Relaxed structures from a DFT study of the aqueous equilibrium [TaO(OH)3(H2O)2] ⇌ [TaO(OH)4(H2O)]⁻ + H⁺

They can include metastable forms and fragments. Learned potentials proposed many of the starting structures.

A dissolved species (7 H, 6 O and 1 Ta atoms, singlet), relaxed in B3LYP-D4 in a continuum of water:
14
pbc="F F F"
Ta -0.458 -0.219 0.131
O 0.178 1.28 1.277
O -0.371 -1.704 -1.123
O -0.611 1.104 -1.315
O -2.364 -0.267 0.485
O -0.063 -1.317 1.709
O 1.813 -0.276 -0.329
H 2.305 0.516 -0.055
H -0.53 2.066 -1.25
H 0.353 -2.076 -1.646
H 2.077 -0.453 -1.248
H 0.408 2.133 0.881
H 0.235 -1.005 2.575
H -2.973 0.218 -0.092

A dissolved species (5 H, 5 O and 1 Ta atoms, singlet), relaxed in B3LYP-D4 in a continuum of water:
11
pbc="F F F"
Ta 0.127 -0.238 -0.015
O 0.006 -1.87 -1.04
O -1.411 0.319 -1.116
O -0.096 -1.193 1.655
O -0.003 1.498 0.82
O 1.964 0.042 -0.565
H -1.766 1.204 -0.946
H 2.414 0.865 -0.317
H -0.536 -2.239 -1.75
H -0.173 -0.694 2.483
H -0.528 2.308 0.792

A dissolved species (3 H, 4 O and 1 Ta atoms, singlet), relaxed in B3LYP-D4 in a continuum of water:
8
pbc="F F F"
Ta -0.001 -0.016 -0.047
O -0.497 -1.349 1.255
O -0.093 -0.705 -1.659
O -1.202 1.485 0.087
O 1.8 0.571 0.308
H -0.768 -2.251 1.023
H -1.769 1.783 -0.643
H 2.53 0.482 -0.324

A dissolved species (7 H, 6 O and 1 Ta atoms, singlet), relaxed in B3LYP-D4 in a continuum of water:
14
pbc="F F F"
Ta 0.225 0.662 -0.716
O 1.97 1.437 -0.275
O -0.893 1.758 0.496
O 0.867 -1.072 -1.43
O 0.54 -0.526 1.397
O -1.694 -0.547 -0.692
O -0.068 1.517 -2.24
H 1.159 -1.274 1.378
H -0.267 -0.871 1.813
H -1.117 1.474 1.394
H -1.646 -1.514 -0.77
H -2.367 -0.345 -0.02
H 0.887 -1.872 -0.886
H 2.403 1.172 0.551

A dissolved species (5 H, 5 O and 1 Ta atoms, singlet), relaxed in B3LYP-D4 in a continuum of water:
11
pbc="F F F"
Ta -0.02 0.827 0.316
O -0.15 -1.481 -0.46
O 1.053 -0.157 1.6
O -1.944 0.537 0.383
O 0.795 1.099 -1.433
O 0.049 2.485 0.919
H -2.299 -0.338 0.162
H -0.559 -1.646 -1.326
H 0.893 0.332 -2.019
H 1.489 0.306 2.332
H 0.692 -1.965 -0.474

A dissolved species with 12 outer waters (31 H, 18 O and 1 Ta atoms, singlet), relaxed in B3LYP-D4 in a continuum of water:
50
pbc="F F F"
Ta -1.531 -0.618 0.591
O -0.919 0.739 1.926
O -1.537 -1.951 -0.896
O -0.668 0.645 -0.739
O -3.337 -0.108 0.314
O -1.85 -1.823 2.055
O 0.606 -1.452 0.79
H 0.984 -1.167 1.667
H -0.112 1.358 -0.354
H -0.717 -2.354 -1.216
H 1.28 -1.205 0.1
H -0.426 1.519 1.596
H -1.268 -2.237 2.739
H -3.734 0.259 -0.533
O 1.177 -0.485 3.237
H 0.415 0.084 2.975
H 1.98 0.09 3.188
O 0.595 -0.221 -2.938
H 0.148 -1.016 -3.263
H 0.047 0.087 -2.165
O -1.989 2.434 -2.297
H -1.531 1.724 -1.773
H -1.688 2.305 -3.209
O -0.413 4.457 -1.18
H -0.994 3.809 -1.645
H 0.187 4.791 -1.864
O -3.047 -1.453 -3.12
H -2.477 -1.651 -2.333
H -2.425 -1.209 -3.822
O 0.666 2.676 0.639
H 1.592 2.414 0.436
H 0.405 3.379 -0.002
O 3.157 1.553 0.213
H 2.974 0.726 -0.3
H 3.874 2.006 -0.256
O 0.732 -4.191 1.4
H 0.727 -3.273 1.048
H 1.648 -4.491 1.305
O -0.047 -2.947 3.798
H 0.31 -3.516 3.08
H 0.516 -2.144 3.766
O 2.44 -0.761 -1.054
H 3.107 -1.426 -1.283
H 1.879 -0.629 -1.865
O 3.381 1.112 2.92
H 3.388 1.26 1.943
H 4.213 0.654 3.113
O -4.248 0.773 -2.024
H -3.889 -0.004 -2.519
H -3.582 1.478 -2.187

A dissolved species with 12 outer waters (31 H, 18 O and 1 Ta atoms, singlet), relaxed in B3LYP-D4 in a continuum of water:
50
pbc="F F F"
Ta -2.184 -0.44 0.725
O -1.753 1.306 1.615
O -2.231 -1.983 -0.535
O -3.482 0.579 -0.32
O -3.459 -1.171 1.993
O -0.606 -1.107 1.665
O -0.728 0.322 -0.818
H -0.012 0.914 -0.466
H -3.404 1.543 -0.464
H -1.42 -2.455 -0.775
H -0.238 -0.381 -1.332
H -2.095 2.109 1.168
H 0.16 -0.568 1.987
H -4.409 -0.986 1.937
O 0.752 -1.523 -2.058
H 0.811 -2.186 -1.325
H 0.289 -1.949 -2.822
O 1.401 1.75 0.046
H 1.466 1.371 0.959
H 2.04 1.234 -0.496
O -0.729 -2.565 -4.105
H -1.603 -2.18 -3.84
H -0.529 -2.174 -4.969
O -3.082 -1.569 -3.1
H -3.168 -0.613 -3.232
H -2.843 -1.669 -2.144
O 2.938 -0.048 -1.413
H 3.568 0.16 -2.119
H 2.207 -0.563 -1.835
O 1.411 0.526 2.463
H 0.952 1.058 3.153
H 2.257 0.173 2.828
O 0.978 -2.952 0.261
H 1.886 -2.63 0.456
H 0.389 -2.364 0.788
O -0.46 1.912 3.892
H -0.357 2.875 3.921
H -0.984 1.731 3.063
O -0.098 3.877 -0.895
H 0.471 3.144 -0.561
H 0.033 3.876 -1.855
O 3.553 -1.826 0.593
H 3.452 -1.171 -0.142
H 4.269 -2.418 0.317
O 3.781 -0.69 3.084
H 4.55 -0.101 3.116
H 3.806 -1.098 2.183
O -2.662 3.277 -0.165
H -1.759 3.543 -0.478
H -3.125 4.1 0.05

A dissolved species with 12 outer waters (31 H, 18 O and 1 Ta atoms, singlet), relaxed in B3LYP-D4 in a continuum of water:
50
pbc="F F F"
Ta 0.331 -1.13 0.203
O 1.148 0.571 0.961
O -0.051 -2.75 -0.863
O 0.497 -0.153 -1.561
O -1.496 -0.624 0.495
O 0.619 -1.949 1.9
O 2.485 -1.772 -0.167
H 3.123 -1.296 0.416
H 0.716 0.805 -1.561
H -0.518 -2.66 -1.713
H 2.767 -1.636 -1.107
H 1.214 1.349 0.368
H 1.163 -1.745 2.705
H -1.949 0.118 -0.003
O 2.641 -1.289 -2.82
H 1.826 -0.797 -2.551
H 3.258 -0.609 -3.132
O -1.346 -1.319 -3.157
H -1.025 -1.414 -4.066
H -0.658 -0.782 -2.685
O -2.245 0.332 2.991
H -1.397 0.729 3.289
H -1.992 -0.122 2.155
O -4.121 1.856 1.665
H -3.446 1.402 2.23
H -4.084 2.789 1.924
O 3.626 -0.189 1.749
H 2.786 0.283 1.511
H 4.342 0.454 1.629
O -3.74 -0.015 -2.79
H -3.95 0.499 -3.584
H -2.894 -0.485 -3.001
O -2.756 1.392 -0.674
H -3.247 0.969 -1.422
H -3.392 1.584 0.058
O 0.402 1.147 3.497
H 0.677 1.029 2.548
H 0.651 2.053 3.732
O -1.341 3.653 -1.211
H -1.583 3.98 -2.09
H -1.903 2.847 -1.069
O 2.097 -1.045 3.983
H 1.534 -0.24 4.028
H 2.833 -0.77 3.398
O 1.094 2.495 -1.06
H 1.791 3.024 -1.476
H 0.249 3.008 -1.156
O 1.67 -4.907 -0.928
H 2.531 -4.536 -0.682
H 1.061 -4.132 -0.905

A dissolved species with 12 outer waters (31 H, 18 O and 1 Ta atoms, singlet), relaxed in B3LYP-D4 in a continuum of water:
50
pbc="F F F"
Ta -0.863 0.065 1.193
O -0.277 1.56 2.414
O -0.882 -1.238 -0.266
O -1.328 1.563 -0.1
O -2.704 -0.174 1.695
O -0.113 -1.115 2.499
O 1.23 0.368 0.342
H 1.739 1.17 0.632
H -0.913 2.441 0.023
H -0.109 -1.612 -0.75
H 1.286 0.358 -0.662
H -0.239 2.455 2.028
H 0.745 -1.23 2.981
H -3.4 0.338 1.222
O -0.566 -4.507 -2.089
H -0.568 -4.826 -3.004
H -1.372 -3.932 -2.011
O 2.616 2.55 1.168
H 2.654 2.287 2.12
H 3.533 2.647 0.868
O -1.21 1.046 -2.727
H -1.318 1.891 -3.189
H -1.305 1.258 -1.755
O -2.655 -2.774 -1.664
H -2.779 -2.191 -2.449
H -2.117 -2.211 -1.057
O -2.867 -0.919 -3.732
H -2.281 -0.204 -3.382
H -2.439 -1.211 -4.551
O 0.198 3.792 0.669
H 0.142 4.747 0.816
H 1.143 3.546 0.781
O 2.375 -1.305 3.555
H 2.72 -1.536 2.665
H 2.44 -0.324 3.614
O 1.212 -2.487 -1.581
H 1.787 -2.645 -0.809
H 0.695 -3.31 -1.759
O 2.113 1.466 3.601
H 1.169 1.488 3.268
H 2.112 1.937 4.448
O 1.391 0.188 -2.306
H 0.493 0.485 -2.583
H 1.338 -0.791 -2.277
O -4.082 1.522 -0.032
H -3.121 1.716 -0.153
H -4.453 2.323 0.367
O 2.818 -1.889 0.813
H 2.306 -1.067 0.635
H 3.707 -1.709 0.471

A dissolved species with 12 outer waters (31 H, 18 O and 1 Ta atoms, singlet), relaxed in B3LYP-D4 in a continuum of water:
50
pbc="F F F"
Ta 1.6 0.318 0.14
O 3.335 0.772 0.907
O 0.613 1.869 0.931
O 2.017 -1.594 -0.225
O 1.091 -0.614 2.311
O -0.47 -0.398 -0.181
O 1.84 0.968 -1.504
H 0.848 -1.57 2.248
H 0.324 -0.144 2.738
H 0.183 1.785 1.803
H -0.684 -1.362 -0.3
H -1.251 0.027 0.257
H 1.783 -2.288 0.418
H 3.542 0.521 1.833
O 3.516 -0.18 3.556
H 3.438 0.512 4.23
H 2.589 -0.389 3.295
O -2.188 1.677 -2.661
H -1.949 2.162 -1.834
H -2.657 0.886 -2.355
O 1.074 2.762 -5.605
H 0.924 2.309 -6.448
H 0.779 2.115 -4.918
O -0.966 -3.022 -0.515
H -0.341 -3.174 -1.278
H -1.841 -3.325 -0.8
O 0.621 -3.209 1.703
H 0.64 -4.028 2.22
H -0.071 -3.32 1.011
O 1.014 -3.089 -2.317
H 0.779 -2.542 -3.105
H 1.475 -2.479 -1.693
O 0.263 0.977 -3.681
H -0.631 1.213 -3.333
H 0.861 0.991 -2.887
O -1.484 2.949 -0.336
H -1.534 3.906 -0.197
H -0.631 2.641 0.079
O -2.578 0.841 0.997
H -2.444 1.709 0.549
H -3.476 0.55 0.777
O -0.886 0.94 3.183
H -1.663 0.862 2.588
H -1.223 1.035 4.104
O -1.701 1.218 5.801
H -2.08 0.405 6.172
H -2.395 1.885 5.923
O 0.318 -1.599 -4.538
H 0.259 -0.652 -4.242
H -0.58 -1.829 -4.821

A dissolved species with 12 outer waters (31 H, 18 O and 1 Ta atoms, singlet), relaxed in B3LYP-D4 in a continuum of water:
50
pbc="F F F"
Ta 1.731 -0.548 0.007
O 3.667 -0.243 0.078
O 1.263 0.983 1.218
O 1.795 -2.4 -0.636
O 2.039 -1.662 2.088
O -0.342 -1.086 0.489
O 1.403 0.274 -1.557
H 1.661 -2.57 2.051
H 1.587 -1.201 2.834
H 1.16 0.848 2.18
H -0.71 -1.997 0.325
H -0.849 -0.691 1.244
H 1.631 -3.167 -0.055
H 4.177 -0.613 0.814
O 1.476 2.849 -2.349
H 1.414 1.886 -2.114
H 0.583 3.093 -2.635
O -1.733 0.084 2.512
H -2.648 -0.189 2.681
H -1.776 0.955 2.046
O -1.222 2.123 0.826
H -1.084 3.096 0.897
H -0.311 1.74 0.862
O -1.202 -2.994 -2.655
H -1.967 -3.243 -3.194
H -1.14 -2.005 -2.73
O 0.928 -4.116 1.45
H 1.114 -5.048 1.637
H 0.053 -4.086 1
O -0.411 4.766 0.888
H 0.503 4.413 0.72
H -0.366 5.185 1.76
O -2.721 1.029 -1.172
H -2.181 1.446 -0.454
H -3.32 0.422 -0.712
O -0.95 -0.276 -2.814
H -0.079 -0.096 -2.377
H -1.612 0.159 -2.219
O 0.675 -0.035 3.793
H -0.282 -0.012 3.561
H 0.747 0.212 4.726
O 1.959 3.534 0.312
H 1.821 3.383 -0.653
H 1.79 2.647 0.705
O -0.8 1.441 -4.983
H -1.681 1.456 -5.384
H -0.881 0.811 -4.226
O -1.325 -3.514 -0.024
H -1.342 -3.412 -1.016
H -2.246 -3.633 0.252

A dissolved species with 12 outer waters (31 H, 18 O and 1 Ta atoms, singlet), relaxed in B3LYP-D4 in a continuum of water:
50
pbc="F F F"
Ta 0.966 1.271 0.014
O 2.706 1.898 0.558
O -0.085 2.391 1.277
O 1.628 -0.427 -0.831
O 1.045 -0.227 1.917
O -0.996 0.197 -0.144
O 0.71 2.239 -1.466
H 0.79 -1.138 1.635
H 0.407 0.039 2.629
H -0.254 2.093 2.189
H -1.058 -0.718 -0.55
H -1.625 0.221 0.622
H 1.453 -1.282 -0.388
H 3.516 1.368 0.779
O -1.226 -2.158 -1.329
H -2.185 -2.214 -1.554
H -0.75 -1.875 -2.15
O 4.902 0.38 1.033
H 4.51 -0.183 1.74
H 4.793 -0.129 0.197
O 0.393 -1.049 -3.24
H -0.035 -0.199 -3.498
H 0.932 -0.8 -2.452
O -2.837 1.552 -1.829
H -3.63 0.998 -1.9
H -2.204 1.019 -1.301
O 0.603 -2.609 0.659
H -0.13 -2.682 0.007
H 0.944 -3.504 0.804
O -0.769 0.819 3.596
H -1.638 0.646 3.162
H -0.895 0.695 4.548
O 4.276 -0.745 -1.425
H 4.402 -1.695 -1.571
H 3.304 -0.636 -1.267
O 3.512 -0.902 3.047
H 2.625 -0.666 2.689
H 3.519 -1.871 3.075
O -0.673 1.503 -3.692
H -0.115 1.837 -2.943
H -1.567 1.5 -3.295
O -2.816 0.548 1.84
H -3.662 0.075 1.836
H -2.999 1.461 1.5
O -2.718 3.017 0.672
H -2.863 2.696 -0.241
H -1.747 2.902 0.816
O -3.931 -2.206 -1.855
H -4.391 -1.648 -1.208
H -4.136 -1.799 -2.712

A dissolved species with 12 outer waters (31 H, 18 O and 1 Ta atoms, singlet), relaxed in B3LYP-D4 in a continuum of water:
50
pbc="F F F"
Ta 0.195 0.837 -0.177
O 1.294 2.127 0.805
O -1.376 1.237 1.021
O 1.727 -0.108 -0.971
O 0.656 -0.614 1.631
O -1.001 -0.907 -0.752
O -0.297 1.774 -1.635
H 1.531 -1.063 1.577
H -0.01 -1.288 1.91
H -1.19 1.688 1.864
H -0.505 -1.799 -0.765
H -1.844 -1.042 -0.258
H 2.314 -0.695 -0.453
H 0.879 2.608 1.564
O -0.242 3.26 2.75
H -0.693 3.989 2.247
H 0.082 3.657 3.571
O 1.427 -0.92 -3.613
H 1.583 -0.655 -2.676
H 0.671 -0.352 -3.891
O -1.297 -2.409 2.383
H -2.066 -1.903 2.022
H -1.44 -2.46 3.34
O -0.678 0.837 -4.131
H -1.541 0.396 -4.148
H -0.602 1.216 -3.214
O -0.835 4.414 -1.384
H -1.543 4.615 -2.015
H -0.656 3.443 -1.496
O 0.69 -3.532 -3.481
H 0.934 -2.574 -3.594
H -0.129 -3.645 -3.987
O -1.462 5.107 1.181
H -1.27 4.844 0.243
H -2.425 5.052 1.265
O -3.037 -0.815 1.062
H -2.585 0.07 1.156
H -3.988 -0.652 0.984
O 3.806 1.297 1.553
H 2.908 1.635 1.305
H 3.923 1.556 2.48
O 0.295 -3.134 -0.796
H -0.202 -3.827 -0.303
H 0.374 -3.423 -1.736
O -1.17 -4.736 0.904
H -0.651 -5.406 1.375
H -1.236 -3.975 1.529
O 3.225 -1.31 1.072
H 3.6 -0.431 1.335
H 3.861 -1.987 1.345

A dissolved species (6 H, 6 O and 1 Ta atoms, charge -1, singlet), relaxed in B3LYP-D4 in a continuum of water:
13
pbc="F F F"
Ta 0.051 -0.018 -0.145
O -1.237 1.421 -0.622
O -0.861 0.109 1.651
O 1.471 1.405 0.055
O 0.548 -0.266 -2.058
O 1.446 -1.16 0.7
O -1.089 -1.642 -0.539
H -1.617 1.999 0.054
H -0.541 -0.504 2.328
H 1.218 2.292 -0.238
H 0.088 -0.915 -2.609
H 2.16 -0.772 1.225
H -1.637 -1.949 0.197

A dissolved species (4 H, 5 O and 1 Ta atoms, charge -1, singlet), relaxed in B3LYP-D4 in a continuum of water:
10
pbc="F F F"
Ta 0.42 0.137 -0.043
O 0.732 -1.791 0.355
O -0.333 -0.431 -1.824
O -0.203 0.257 1.871
O 2.107 0.689 -0.206
O -0.531 1.857 -0.377
H -1.497 1.906 -0.343
H -0.006 -2.4 0.506
H -0.145 -1.346 -2.079
H -0.544 1.122 2.141

A dissolved species (6 H, 6 O and 1 Ta atoms, charge -1, singlet), relaxed in B3LYP-D4 in a continuum of water:
13
pbc="F F F"
Ta 0.014 0.241 0.095
O -1.475 1.215 0.987
O -0.841 -1.346 1.006
O 1.273 0.833 1.52
O 0.452 1.859 -0.982
O 1.569 -0.949 -0.404
O -0.897 -0.316 -1.62
H 2.207 0.58 1.499
H -0.408 -2.198 0.853
H -1.327 -1.183 -1.603
H 1.422 -1.53 -1.165
H -2.025 0.784 1.656
H 0.037 2.011 -1.843

A dissolved species (6 H, 6 O and 1 Ta atoms, charge -1, singlet), relaxed in B3LYP-D4 in a continuum of water:
13
pbc="F F F"
Ta 0.007 0.202 -0.033
O 1.818 0.049 0.776
O -0.609 1.907 0.83
O -0.523 -0.861 1.603
O -1.819 -0.108 -0.764
O 0.47 -1.346 -1.248
O 0.7 1.512 -1.387
H 2.014 -0.644 1.423
H -1.1 1.827 1.66
H -1.461 -1.093 1.665
H -2.061 -0.962 -1.149
H 1.395 -1.63 -1.225
H 1.169 1.148 -2.151

A dissolved species (6 H, 6 O and 1 Ta atoms, charge -1, singlet), relaxed in B3LYP-D4 in a continuum of water:
13
pbc="F F F"
Ta 0.408 -0.164 0.794
O -0.686 0.832 -1.25
O 1.997 0.129 -0.442
O 1.179 -0.864 2.246
O -1.552 -0.101 1.338
O 0.511 1.775 1.247
O 0.026 -1.869 -0.193
H -1.6 0.54 -1.392
H -0.224 0.64 -2.081
H 2.246 -0.616 -1.007
H -2.065 -0.905 1.174
H 0.162 2.428 0.624
H -0.402 -1.827 -1.06

A dissolved species (4 H, 5 O and 1 Ta atoms, charge -1, singlet), relaxed in B3LYP-D4 in a continuum of water:
10
pbc="F F F"
Ta -0.316 -0.206 0.177
O 0.485 -1.772 -0.791
O 0.085 1.582 0.996
O 0.299 -1.038 1.87
O -2.082 -0.435 0.283
O -0.038 0.697 -1.608
H 0.537 -1.717 -1.756
H 0.216 2.352 0.425
H 1.235 -1.044 2.12
H -0.42 1.581 -1.716

A dissolved species (6 H, 6 O and 1 Ta atoms, charge -1, singlet), relaxed in B3LYP-D4 in a continuum of water:
13
pbc="F F F"
Ta -0.024 0.201 -0.005
O 0.664 0.116 -1.885
O 1.557 -0.867 0.67
O -0.986 -1.539 -0.353
O -1.289 1.514 -0.837
O 1.063 1.715 0.7
O -1.109 0.158 1.667
H 1.341 -0.545 -2.089
H 1.477 -1.827 0.575
H -0.76 -1.986 -1.181
H -1.922 1.959 -0.257
H 1.848 1.544 1.24
H -1.86 -0.445 1.756

A dissolved species (6 H, 6 O and 1 Ta atoms, charge -1, singlet), relaxed in B3LYP-D4 in a continuum of water:
13
pbc="F F F"
Ta -0.185 -0.006 0.146
O 0.674 1.662 -0.583
O -0.229 0.785 1.977
O -0.1 -0.828 -1.69
O 1.642 -0.753 0.54
O -1.976 0.775 -0.259
O -1.042 -1.675 0.824
H 0.897 1.715 -1.523
H 0.504 0.649 2.593
H 0.677 -1.344 -1.944
H 2.427 -0.227 0.339
H -2.054 1.659 -0.644
H -1.232 -2.411 0.225

A dissolved species (2 H, 4 O and 1 Ta atoms, charge -1, singlet), relaxed in B3LYP-D4 in a continuum of water:
7
pbc="F F F"
Ta -0.247 -0.155 -0.343
O -0.12 1.791 -0.072
O 1.424 -1.085 0.128
O -0.544 -0.437 -2.102
O -1.624 -0.826 0.606
H -0.413 2.177 0.768
H 1.524 -1.465 1.014

A dissolved species with 12 outer waters (30 H, 18 O and 1 Ta atoms, charge -1, singlet), relaxed in B3LYP-D4 in a continuum of water:
49
pbc="F F F"
Ta -0.154 0.799 -0.412
O -1.579 1.747 0.57
O -0.516 -0.886 0.622
O 1.159 1.383 0.968
O -0.07 2.256 -1.677
O 1.501 -0.106 -1.288
O -1.289 -0.133 -1.859
H 2.055 0.984 0.952
H -0.851 -1.682 0.162
H -1.464 -1.082 -1.732
H 1.533 -0.003 -2.253
H -1.869 1.488 1.477
H -0.343 2.397 -2.613
O -2.205 1.152 3.194
H -1.248 1.063 3.435
H -2.571 0.261 3.298
O 0.639 -1.737 2.844
H 0.159 -1.439 2.013
H 0.054 -2.384 3.267
O 2.255 2.034 5.406
H 3.06 1.495 5.378
H 1.654 1.619 4.74
O 2.82 -2.641 1.493
H 2.063 -2.407 2.088
H 3.361 -3.279 1.981
O -1.056 -2.973 -1.16
H -1.433 -3.826 -0.899
H -0.069 -3.085 -1.137
O 0.51 0.938 3.576
H 0.745 1.212 2.651
H 0.594 -0.042 3.53
O -3.164 1.309 -3.124
H -3.829 0.747 -3.547
H -2.532 0.69 -2.661
O 3.557 -0.104 0.459
H 2.945 -0.135 -0.318
H 3.42 -0.974 0.89
O 0.285 -0.089 -4.106
H 0.107 -0.854 -4.673
H -0.327 -0.187 -3.331
O -0.905 2.429 -4.32
H -1.808 2.136 -4.065
H -0.439 1.58 -4.485
O 1.662 -2.823 -1.082
H 1.613 -1.837 -1.183
H 2.058 -2.934 -0.192
O -3.615 2.949 -0.868
H -2.897 2.559 -0.316
H -3.576 2.418 -1.692

A dissolved species with 12 outer waters (30 H, 18 O and 1 Ta atoms, charge -1, singlet), relaxed in B3LYP-D4 in a continuum of water:
49
pbc="F F F"
Ta 0.635 0.025 -0.156
O -1.03 0.633 0.653
O 0.069 -1.799 0.523
O 1.674 0.626 1.433
O 0.98 1.776 -1.058
O 2.389 -0.83 -0.716
O -0.118 -0.506 -1.973
H 2.646 0.634 1.444
H 0.584 -2.546 0.187
H -0.807 -1.213 -1.976
H 2.439 -1.167 -1.631
H -1.774 0.173 1.123
H 0.555 2.015 -1.898
O -0.166 -2.143 3.213
H -0.064 -2.036 2.233
H 0.039 -1.246 3.565
O -2.816 -2.666 3.3
H -1.831 -2.521 3.32
H -2.934 -3.529 2.877
O 2.801 4.083 1.928
H 3.035 3.693 1.049
H 3.146 4.987 1.896
O -2.794 1.758 -1.217
H -2.131 1.487 -0.541
H -2.273 1.791 -2.05
O -4.043 -0.64 -0.98
H -3.676 0.268 -1.158
H -4.954 -0.631 -1.31
O 3.406 2.911 -0.487
H 3.913 2.114 -0.218
H 2.525 2.546 -0.749
O -3.253 -0.453 1.707
H -3.167 -1.301 2.203
H -3.661 -0.67 0.842
O 4.428 0.461 0.393
H 5.281 0.002 0.395
H 3.791 -0.123 -0.106
O 0.483 0.497 3.871
H 0.964 0.612 3.011
H 1.159 0.615 4.555
O -0.959 1.625 -3.318
H -1.077 1.487 -4.269
H -0.663 0.748 -2.943
O 1.909 -1.401 -3.533
H 1.74 -2.332 -3.742
H 1.089 -1.091 -3.066
O -2.17 -2.359 -2.015
H -2.906 -1.784 -1.689
H -2.412 -2.582 -2.926

A dissolved species with 12 outer waters (30 H, 18 O and 1 Ta atoms, charge -1, singlet), relaxed in B3LYP-D4 in a continuum of water:
49
pbc="F F F"
Ta 0.119 0.588 0.38
O -1.502 0.963 1.41
O -0.321 -1.366 0.772
O 1.334 0.994 1.822
O 0.268 2.473 -0.291
O 1.755 -0.094 -0.601
O -0.893 0.323 -1.432
H 2.253 1.371 1.81
H 0.201 -2.029 0.268
H -1.613 -0.332 -1.343
H 1.604 -0.541 -1.453
H -2.118 0.422 1.965
H -0.33 2.786 -0.991
O 0.561 -1.353 -2.946
H -0.022 -0.656 -2.54
H 0.881 -0.998 -3.788
O -3.577 2.215 0.05
H -2.803 1.867 0.553
H -3.198 2.422 -0.83
O 3.749 2.187 1.662
H 3.512 2.681 0.842
H 4.435 1.533 1.39
O -1.578 -2.586 2.819
H -1.895 -3.431 2.468
H -1.073 -2.169 2.07
O -3.347 -0.462 2.825
H -3.943 -0.51 2.043
H -2.852 -1.315 2.843
O 5.575 0.206 0.992
H 4.901 -0.505 0.833
H 5.989 0.359 0.13
O -1.954 2.603 -2.23
H -2.068 2.683 -3.188
H -1.584 1.687 -2.067
O 3.555 -1.578 0.7
H 2.866 -1.046 0.21
H 3.702 -2.364 0.153
O -2.648 -1.826 -0.615
H -1.858 -1.783 -0.021
H -2.614 -2.694 -1.042
O -4.75 -0.324 0.385
H -4.429 0.584 0.182
H -4.08 -0.911 -0.032
O 0.934 -3.247 -0.926
H 0.843 -2.695 -1.733
H 0.324 -3.987 -1.061
O 2.751 3.524 -0.555
H 1.831 3.149 -0.501
H 3.111 3.179 -1.385

A dissolved species with 12 outer waters (30 H, 18 O and 1 Ta atoms, charge -1, singlet), relaxed in B3LYP-D4 in a continuum of water:
49
pbc="F F F"
Ta 0.569 -0.392 -0.035
O -1.052 0.172 0.943
O -0.032 -2.263 0.398
O 1.728 -0.103 1.544
O 0.862 1.47 -0.681
O 2.283 -1.148 -0.851
O -0.298 -0.619 -1.88
H 2.697 -0.128 1.435
H 0.654 -2.952 0.281
H -0.899 -1.386 -1.955
H 2.285 -1.2 -1.829
H -1.676 -0.426 1.428
H 0.341 1.855 -1.407
O 3.099 2.746 0.123
H 3.34 3.479 -0.462
H 2.271 2.352 -0.26
O -2.271 2.267 4.523
H -2.328 3.134 4.95
H -1.78 2.435 3.679
O 1.807 2.459 2.639
H 2.301 2.83 1.879
H 1.733 1.51 2.386
O -3.056 1.298 -0.662
H -2.592 1.523 -1.496
H -2.327 0.993 -0.076
O -0.938 2.658 2.157
H 0.026 2.715 2.352
H -1.023 1.789 1.7
O 4.377 0.205 0.305
H 3.733 -0.307 -0.24
H 4.077 1.134 0.208
O -3.001 -1.341 2.08
H -2.731 -2.255 2.259
H -3.5 -1.386 1.224
O -4.136 -1.274 -0.429
H -3.821 -0.362 -0.629
H -3.457 -1.864 -0.827
O -2.022 -2.829 -1.331
H -1.336 -2.781 -0.613
H -2.015 -3.741 -1.656
O -1.226 1.715 -2.761
H -0.917 0.784 -2.586
H -1.279 1.804 -3.724
O 1.719 -0.994 -3.661
H 0.886 -0.86 -3.142
H 1.607 -1.851 -4.099
O 2.399 -3.736 -0.022
H 2.506 -2.817 -0.377
H 2.414 -4.309 -0.803

A dissolved species with 12 outer waters (30 H, 18 O and 1 Ta atoms, charge -1, singlet), relaxed in B3LYP-D4 in a continuum of water:
49
pbc="F F F"
Ta 0.329 0.322 0.648
O -0.789 1.265 -1.288
O 1.993 0.735 -0.532
O 1.215 -0.419 2.014
O -1.57 0.125 1.278
O 0.283 2.222 1.17
O 0.093 -1.379 -0.451
H -1.18 0.569 -1.865
H -0.151 1.769 -1.843
H 2.386 -0.063 -0.923
H -2.017 -0.75 1.329
H -0.392 2.854 0.83
H -0.502 -1.351 -1.228
O -4.135 -0.754 -0.968
H -5.027 -0.802 -1.343
H -4.058 0.142 -0.558
O -1.862 -0.964 -2.444
H -2.758 -0.946 -2.024
H -2 -1.126 -3.389
O -3.532 1.619 0.367
H -4.173 1.746 1.084
H -2.782 1.081 0.77
O 2.56 -2.335 -1.041
H 2.668 -2.337 -2.003
H 1.625 -2.041 -0.879
O 1.306 -3.104 2.615
H 0.616 -3.444 2.01
H 1.311 -2.134 2.429
O 4.606 -1.428 0.673
H 4.497 -0.462 0.794
H 3.879 -1.688 0.066
O -0.749 -3.644 0.693
H -0.657 -4.369 0.057
H -0.393 -2.834 0.231
O 1.388 2.556 -2.388
H 1.758 1.888 -1.746
H 1.68 2.26 -3.263
O 2.512 3.088 2.566
H 1.672 2.846 2.111
H 3.18 2.554 2.085
O -3.092 -2.232 1.221
H -2.378 -2.849 0.947
H -3.501 -1.898 0.396
O -1.835 3.86 0.364
H -2.501 3.136 0.297
H -1.725 4.179 -0.544
O 4.129 1.402 0.937
H 3.33 1.234 0.361
H 4.743 1.903 0.379

A dissolved species with 12 outer waters (30 H, 18 O and 1 Ta atoms, charge -1, singlet), relaxed in B3LYP-D4 in a continuum of water:
49
pbc="F F F"
Ta 0.183 -0.138 0.656
O -1.043 1.306 -0.814
O 1.587 0.08 -0.805
O 1.023 -1.331 1.727
O -1.515 -0.012 1.747
O 0.808 1.601 1.336
O -0.673 -1.53 -0.561
H -1.925 1.548 -0.453
H -1.193 0.874 -1.686
H 1.768 -0.717 -1.325
H -1.705 -0.78 2.311
H 1.201 2.318 0.776
H -1.023 -1.222 -1.42
O -1.157 -0.266 -3.064
H -0.343 -0.692 -3.439
H -1.878 -0.46 -3.679
O 2.314 -0.844 4.078
H 1.843 -1.021 3.226
H 2.188 -1.651 4.597
O -0.448 5.247 0.253
H -1.081 5.211 -0.48
H -0.799 4.606 0.925
O 1.158 -1.5 -3.826
H 1.127 -2.026 -4.639
H 1.276 -2.157 -3.094
O 1.714 2.126 -2.521
H 0.85 2.185 -2.956
H 1.639 1.334 -1.918
O -1.217 3.387 2.099
H -0.524 2.709 1.918
H -2.037 2.98 1.753
O -2.223 -3.399 0.61
H -1.994 -4.251 0.211
H -1.664 -2.73 0.129
O 1.223 -3.171 -1.646
H 1.933 -3.157 -0.965
H 0.494 -2.657 -1.216
O 1.797 3.654 -0.196
H 1.747 3.238 -1.088
H 1.025 4.264 -0.143
O -0.932 -2.861 3.049
H -0.172 -2.371 2.664
H -1.433 -3.146 2.252
O 2.927 -2.91 0.572
H 2.99 -3.725 1.093
H 2.253 -2.357 1.044
O -3.196 1.801 0.841
H -2.752 1.02 1.274
H -4.141 1.595 0.789
